Relaxed point defects in RbGaGe4Se10 (I-4)

Each is one defect in a periodic cell, named by the atoms that it adds and removes. Nearby atoms may have rearranged, and its site needn't be the most stable one. Unless it was free, the lattice is the bulk crystal's, which may come from another functional.

One Rb vacancy (Ga6Ge24Rb5Se60, charge -1), relaxed in r2SCAN+rVV10:
95
Lattice="-12.8838 4.2946 -7.7306 -4.2946 12.8838 7.7306 4.2946 12.8838 -7.7306" pbc="T T T"
Se -8.587 17.179 -12.647
Ga -4.294 17.163 -11.573
Se -4.328 12.917 -10.508
Se -11.096 9.567 -10.335
Se -6.091 16.242 -10.297
Se -11.084 18.126 -10.288
Ge -12.134 11.218 -9.051
Ge -3.561 11.245 -9.039
Ge -5.063 14.592 -9.012
Ge -12.111 19.778 -9.008
Se -11.791 15.488 -7.826
Se -5.381 18.87 -7.805
Se -11.872 6.888 -7.734
Rb -8.575 8.606 -7.719
Se -5.309 10.307 -7.732
Se -10.271 11.864 -7.741
Se -1.695 11.895 -7.727
Se 1.698 13.885 -7.732
Se -3.275 15.502 -7.725
Se -6.905 22.495 -7.734
Se -11.875 24.065 -7.734
Rb -8.592 25.754 -7.721
Se -6.897 13.979 -7.643
Se -10.28 20.396 -7.638
Ge -11.178 13.656 -6.455
Ge -11.217 5.031 -6.41
Ge 2.633 12.142 -6.408
Ge -5.959 12.181 -6.424
Ge -2.63 13.644 -6.407
Ge -5.996 20.71 -6.444
Ge -11.22 22.195 -6.421
Se -9.528 14.682 -5.171
Se -7.658 19.703 -5.16
Se -9.566 6.073 -5.136
Se -7.563 11.095 -5.113
Se 0.981 11.112 -5.127
Se -0.994 14.694 -5.116
Se -9.63 23.292 -5.102
Se -12.855 12.928 -4.956
Se -4.279 12.878 -4.915
Se -4.324 21.446 -4.943
Se -12.91 21.499 -4.922
Ga -8.607 12.887 -3.888
Ga -8.578 21.501 -3.88
Ga -0.006 21.465 -3.875
Ga 0.003 12.912 -3.839
Se -8.572 8.605 -2.804
Se -0.018 8.573 -2.811
Se -8.588 17.189 -2.825
Se 0.041 17.158 -2.778
Se -1.803 3.295 -2.605
Se -6.794 5.322 -2.617
Se -10.393 11.897 -2.609
Se -1.797 11.866 -2.622
Se -15.389 13.875 -2.614
Se -6.808 13.873 -2.605
Se -10.373 20.509 -2.596
Se -1.795 20.459 -2.618
Se -6.795 22.507 -2.608
Ge -0.74 1.665 -1.316
Ge -7.88 6.921 -1.298
Ge -9.343 10.261 -1.321
Ge -0.71 10.264 -1.312
Ge -16.437 15.505 -1.314
Ge -7.852 15.523 -1.333
Ge -0.733 18.833 -1.319
Ge -9.329 18.853 -1.332
Rb -4.302 4.31 0.001
Se -0.992 5.99 0.009
Se -6.006 7.577 0.01
Se -2.583 9.603 -0.004
Se -7.592 11.188 0.005
Rb -4.293 12.871 -0.028
Se -9.595 14.586 -0.011
Se -1.018 14.573 0.005
Se -14.578 16.167 -0.002
Se -5.992 16.175 -0.01
Se -11.186 18.196 -0.007
Se -2.605 18.179 -0.014
Se -7.581 19.783 -0.008
Rb -4.298 21.486 -0.01
Se -1.003 23.162 0.005
Ge -1.645 7.862 1.312
Ge -6.945 9.323 1.319
Ge -10.257 16.442 1.304
Ge -1.67 16.435 1.312
Ge -6.923 17.924 1.304
Se -3.276 6.8 2.605
Se -5.307 10.377 2.609
Se -11.878 15.384 2.604
Se -3.32 15.389 2.592
Se -5.296 18.975 2.606
Se -8.59 17.186 2.797
Ga -4.304 17.176 3.863
Se -4.293 12.879 4.925
